Relaxed surfaces of RuOsS4 (P21/c)

Miller indices refer to the conventional cell with roughly a = 5.6 Å, b = 5.6 Å, c = 5.6 Å, beta = 90.0°. A slab's termination, or an adsorbate's site, needn't be the most stable one. Unless it was free, the lattice is the bulk crystal's, which may come from another functional.

A (010) slab (4 Os, 4 Ru and 16 S atoms), relaxed in r2SCAN+rVV10:
24
Lattice="5.6233 0 0 0.0051 5.6237 0 0 0 24.1404" pbc="T T F"
S 0.647 3.454 7.247
S 3.461 4.972 7.247
Os 2.747 2.859 7.963
Ru 5.559 5.587 7.952
S 2.151 0.648 8.468
S 4.953 2.18 8.458
S 2.2 3.461 10.015
S 5.009 4.987 10.014
Ru 0.033 2.807 10.663
Os 2.848 5.62 10.66
S 0.678 0.636 11.313
S 3.489 2.155 11.327
S 0.681 3.448 12.827
S 3.492 4.967 12.814
Os 2.845 2.808 13.481
Ru 0.036 5.618 13.478
S 2.197 0.649 14.126
S 5.007 2.175 14.126
S 2.153 3.46 15.672
S 4.955 4.992 15.682
Os 2.744 0.048 16.177
Ru 5.557 2.775 16.188
S 0.644 0.642 16.893
S 3.458 2.16 16.893

A (001) slab (4 Os, 4 Ru and 16 S atoms), relaxed in r2SCAN+rVV10:
24
Lattice="5.6233 0 0 0 5.6236 0 0 0 24.1455" pbc="T T F"
S 2.171 2.167 7.241
S 0.653 4.979 7.259
Os 2.768 0.069 7.962
Ru 0.04 2.88 7.958
S 4.978 0.664 8.461
S 3.447 3.482 8.469
S 2.168 0.621 10.012
S 0.642 3.425 10.023
Os 2.808 2.781 10.663
Ru 5.619 5.593 10.665
S 4.971 2.139 11.313
S 3.452 4.943 11.332
S 2.159 2.131 12.814
S 0.639 4.951 12.832
Ru 5.615 2.781 13.481
Os 2.802 5.592 13.483
S 4.968 0.613 14.123
S 3.443 3.433 14.134
S 2.164 0.67 15.676
S 0.632 3.476 15.684
Ru 5.57 0.068 16.187
Os 2.843 2.881 16.183
S 4.958 2.167 16.887
S 3.44 4.979 16.905

A (100) slab (4 Os, 4 Ru and 16 S atoms), relaxed in r2SCAN+rVV10 with the first 12 atoms held:
24
Lattice="5.6237 0 0 0 5.6236 0 0 0 24.1329" pbc="T T F"
S 2.16 3.454 10.025
S 4.972 4.981 10.025
Os 2.804 0 10.662
Os 5.616 2.812 10.662
S 0.637 0.643 11.3
S 3.449 2.169 11.3
S 0.623 3.448 12.833
S 3.435 4.988 12.833
Ru 5.613 0 13.474
Ru 2.802 2.812 13.474
S 2.168 0.636 14.114
S 4.98 2.176 14.114
S 0.61 3.448 7.255
S 3.421 4.987 7.255
Ru 2.716 2.854 7.961
Ru 5.528 5.582 7.961
S 2.128 0.632 8.469
S 4.94 2.18 8.469
S 2.094 3.459 15.678
S 4.906 4.977 15.678
Os 2.705 0.043 16.174
Os 5.516 2.769 16.174
S 0.613 0.661 16.889
S 3.425 2.151 16.889

A (10-1) slab (6 Os, 6 Ru and 24 S atoms), relaxed in r2SCAN+rVV10:
36
Lattice="5.6236 0 0 0 7.9492 0 0 0 26.5417" pbc="T T F"
S 5.28 1.938 7.343
S 2.257 3.101 8.277
S 3.483 4.844 8.278
Os 5.602 3.859 8.398
Ru 5.505 0.077 8.458
S 3.31 0.024 9.064
S 0.673 5.932 9.35
S 0.606 1.062 10.327
Os 2.776 1.994 10.29
S 4.945 2.916 10.304
Ru 2.834 5.954 10.271
S 4.979 5.975 11.199
S 2.169 3.969 11.363
S 3.436 0.902 12.253
Ru 5.612 3.989 12.27
S 2.169 7.036 12.264
Os 5.611 7.943 12.274
S 3.432 3.98 13.174
S 0.62 1.981 13.368
Ru 2.8 1.972 14.271
S 0.624 5.059 14.288
Os 2.799 5.968 14.267
S 4.981 6.874 14.278
S 4.981 1.993 15.178
S 2.167 7.936 15.343
S 2.133 3.045 16.238
S 3.418 4.899 16.214
Ru 0.023 0.007 16.271
Os 5.588 3.968 16.251
S 3.485 0.03 17.191
S 0.498 5.937 17.478
Os 2.79 2.102 18.144
Ru 2.693 5.884 18.084
S 0.671 1.117 18.264
S 5.069 2.861 18.265
S 2.468 4.023 19.198

A (010) slab (6 Os, 6 Ru and 24 S atoms), relaxed in r2SCAN+rVV10 with the first 16 atoms held:
36
Lattice="5.6233 0 0 0.0051 5.6237 0 0 0 29.764" pbc="T T F"
S 0.641 0.633 11.3
S 3.451 2.167 11.307
S 0.644 3.445 12.84
S 3.454 4.979 12.834
Ru 0 0 13.476
Os 2.814 2.812 13.476
S 2.175 0.645 14.119
S 4.985 2.179 14.112
S 2.177 3.457 15.645
S 4.987 4.991 15.652
Os 2.812 0 16.288
Ru 0.003 2.812 16.288
S 0.641 0.633 16.924
S 3.451 2.167 16.93
S 0.644 3.445 18.464
S 3.454 4.979 18.457
S 0.613 3.458 7.243
S 3.427 4.975 7.243
Ru 5.525 5.59 7.949
Os 2.713 2.864 7.96
S 2.118 0.651 8.466
S 4.919 2.184 8.455
S 2.164 3.466 10.011
S 4.974 4.989 10.012
Ru 5.623 2.813 10.657
Os 2.815 5.623 10.658
Ru 5.62 0.001 19.107
Os 2.812 2.811 19.106
S 2.162 0.654 19.753
S 4.971 2.178 19.752
S 2.12 3.463 21.298
S 4.922 4.996 21.309
Os 2.71 0.052 21.804
Ru 5.523 2.778 21.815
S 0.61 0.646 22.521
S 3.425 2.163 22.521
